Relaxed structures: Hf2Zr2Ni3As8

The amount of Pb in Hf2Zr2Ni3As8 was varied, by putting it in place of one As atom (site 4 of 4) in cells of 30 and 15 atoms. In each cell the atoms and the lattice relaxed.

Hf2Zr2Ni3As8 (P-4m2), relaxed in PBEsol:
{"group": "P-4m2", "cell": {"a": 3.784, "c": 17.269}, "sites": [["As", "2e", 0, 0, 0.2529], ["As", "2f", 0.5, 0.5, 0.2528], ["As", "2g", 0, 0.5, 0.4281], ["As", "2g", 0, 0.5, 0.9175], ["Hf", "2g", 0, 0.5, 0.1307], ["Ni", "1a", 0, 0, 0], ["Ni", "1b", 0.5, 0.5, 0], ["Ni", "1c", 0.5, 0.5, 0.5], ["Zr", "2g", 0, 0.5, 0.6246]]}

Hf2Zr2Ni3As8 (P-4m2), relaxed in r2SCAN+rVV10:
{"group": "P-4m2", "cell": {"a": 3.792, "c": 17.427}, "sites": [["As", "2e", 0, 0, 0.2526], ["As", "2f", 0.5, 0.5, 0.2526], ["As", "2g", 0, 0.5, 0.4289], ["As", "2g", 0, 0.5, 0.9184], ["Hf", "2g", 0, 0.5, 0.131], ["Ni", "1a", 0, 0, 0], ["Ni", "1b", 0.5, 0.5, 0], ["Ni", "1c", 0.5, 0.5, 0.5], ["Zr", "2g", 0, 0.5, 0.6248]]}

Hf2Zr2Ni3As8 (P-4m2), relaxed in HSE06:
{"group": "P-4m2", "cell": {"a": 3.798, "c": 17.355}, "sites": [["As", "2e", 0, 0, 0.2531], ["As", "2f", 0.5, 0.5, 0.2533], ["As", "2g", 0, 0.5, 0.4289], ["As", "2g", 0, 0.5, 0.9186], ["Hf", "2g", 0, 0.5, 0.1304], ["Ni", "1a", 0, 0, 0], ["Ni", "1b", 0.5, 0.5, 0], ["Ni", "1c", 0.5, 0.5, 0.5], ["Zr", "2g", 0, 0.5, 0.6242]]}

Pb substituting for As (site 4 of 4) in Hf2Zr2Ni3As8 (P-4m2), 6.25% Pb, relaxed in r2SCAN:
30
Lattice="-3.8678 3.8659 0 -3.8678 -3.8659 0 3.8678 0 17.3259" pbc="T T T"
Ni -3.868 -3.734 0.109
Ni -5.665 -1.933 0.109
Ni -2.07 -1.933 0.109
Ni -3.868 -0.132 0.109
As -5.802 0 1.427
As -1.934 0 1.427
Hf -3.868 1.933 2.306
Hf -3.868 -1.933 2.354
As -1.925 -1.933 4.403
As -3.868 0.007 4.413
As 0 -0.007 4.413
As -1.943 1.933 4.403
Zr -5.802 0 6.534
Zr -1.934 0 6.534
As -3.868 -1.933 7.44
As -3.868 1.933 7.447
Ni -1.937 -1.933 8.648
Ni -1.931 1.933 8.648
As -1.934 0 9.854
As 1.934 0 9.854
Zr 0 -1.933 10.734
Zr 0 1.933 10.764
As -1.92 -1.933 12.89
As -3.868 0.015 12.881
As 0 -0.015 12.881
As -1.948 1.933 12.89
Hf -1.934 0 14.938
Hf 1.934 0 14.938
As 0 -1.933 15.866
Pb 0 1.933 15.913

Pb substituting for As (site 4 of 4) in Hf2Zr2Ni3As8 (P-4m2), 6.25% Pb, relaxed in PBEsol:
30
Lattice="-3.8407 3.8378 0 -3.8407 -3.8378 0 3.8407 0 17.1461" pbc="T T T"
Ni -3.841 -3.715 0.101
Ni -5.634 -1.919 0.1
Ni -2.047 -1.919 0.1
Ni -3.841 -0.123 0.101
As -5.761 0 1.436
As -1.92 0 1.436
Hf -3.841 -1.919 2.31
Hf -3.841 1.919 2.268
As -1.912 -1.919 4.359
As -3.841 0.005 4.37
As 0 -0.005 4.37
As -1.928 1.919 4.359
Zr -5.761 0 6.466
Zr -1.92 0 6.466
As -3.841 -1.919 7.345
As -3.841 1.919 7.352
Ni -1.923 -1.919 8.56
Ni -1.918 1.919 8.56
As -1.92 0 9.774
As 1.92 0 9.774
Zr 0 -1.919 10.63
Zr 0 1.919 10.654
As -3.841 0.012 12.747
As 0 -0.012 12.747
As -1.91 -1.919 12.758
As -1.93 1.919 12.758
Hf -1.92 0 14.806
Hf 1.92 0 14.806
As 0 -1.919 15.676
Pb 0 1.919 15.714

Pb substituting for As (site 4 of 4) in Hf2Zr2Ni3As8 (P-4m2), 6.25% Pb, relaxed in r2SCAN+rVV10:
30
Lattice="-3.8553 3.8532 0 -3.8553 -3.8532 0 3.8553 0 17.2557" pbc="T T T"
Ni -3.855 -3.724 0.105
Ni -5.65 -1.927 0.104
Ni -2.061 -1.927 0.104
Ni -3.855 -0.129 0.105
As -5.783 0 1.424
As -1.928 0 1.424
Hf -3.855 -1.927 2.337
Hf -3.855 1.927 2.288
As -1.918 -1.927 4.383
As -3.855 0.008 4.392
As 0 -0.008 4.392
As -1.937 1.927 4.383
Zr -5.783 0 6.508
Zr -1.928 0 6.508
As -3.855 -1.927 7.407
As -3.855 1.927 7.415
Ni -1.931 -1.927 8.614
Ni -1.925 1.927 8.614
As -1.928 0 9.819
As 1.928 0 9.819
Zr 0 -1.927 10.693
Zr 0 1.927 10.722
As -1.914 -1.927 12.841
As -3.855 0.015 12.833
As 0 -0.015 12.833
As -1.941 1.927 12.841
Hf -1.928 0 14.887
Hf 1.928 0 14.887
As 0 -1.927 15.795
Pb 0 1.927 15.843

Pb substituting for As (site 4 of 4) in Hf2Zr2Ni3As8 (P-4m2), 12.5% Pb, relaxed in r2SCAN:
15
Lattice="3.8753 0 0 0 3.8687 0 0 0 17.6602" pbc="T T T"
Ni 0 0 0.281
Ni 1.938 1.934 0.277
As 1.938 0 1.561
Hf 0 1.934 2.457
As 0 0 4.541
As 1.938 1.934 4.537
Zr 1.938 0 6.67
As 0 1.934 7.577
Ni 1.938 1.934 8.779
As 1.938 0 9.984
Zr 0 1.934 10.867
As 0 0 13.021
As 1.938 1.934 13.029
Hf 1.938 0 15.021
Pb 0 1.934 16.19

Pb substituting for As (site 4 of 4) in Hf2Zr2Ni3As8 (P-4m2), 12.5% Pb, relaxed in PBEsol:
15
Lattice="3.8547 0 0 0 3.8486 0 0 0 17.3956" pbc="T T T"
Ni 1.927 1.924 0.248
Ni 0 0 0.252
As 1.927 0 1.55
Hf 0 1.924 2.391
As 0 0 4.472
As 1.927 1.924 4.467
Zr 1.927 0 6.574
As 0 1.924 7.449
Ni 1.927 1.924 8.654
As 1.927 0 9.862
Zr 0 1.924 10.714
As 0 0 12.838
As 1.927 1.924 12.847
Hf 1.927 0 14.848
Pb 0 1.924 15.905

Pb substituting for As (site 4 of 4) in Hf2Zr2Ni3As8 (P-4m2), 12.5% Pb, relaxed in r2SCAN+rVV10:
15
Lattice="3.8658 0 0 0 3.8599 0 0 0 17.5448" pbc="T T T"
Ni 0 0 0.265
Ni 1.933 1.93 0.261
As 1.933 0 1.546
Hf 0 1.93 2.428
As 0 0 4.506
As 1.933 1.93 4.502
Zr 1.933 0 6.628
As 0 1.93 7.527
Ni 1.933 1.93 8.725
As 1.933 0 9.927
Zr 0 1.93 10.802
As 0 0 12.947
As 1.933 1.93 12.955
Hf 1.933 0 14.949
Pb 0 1.93 16.073

Pb substituting for As (site 4 of 4) in Hf2Zr2Ni3As8 (P-4m2), 12.5% Pb, relaxed in HSE06:
15
Lattice="3.8716 0 0 0 3.8659 0 0 0 17.5033" pbc="T T T"
Ni 0 0 0.269
Ni 1.936 1.933 0.265
As 1.936 0 1.532
Hf 0 1.933 2.43
As 0 0 4.51
As 1.936 1.933 4.506
Zr 1.936 0 6.63
As 0 1.933 7.507
Ni 1.936 1.933 8.701
As 1.936 0 9.9
Zr 0 1.933 10.755
As 0 0 12.899
As 1.936 1.933 12.906
Hf 1.936 0 14.905
Pb 0 1.933 16.055
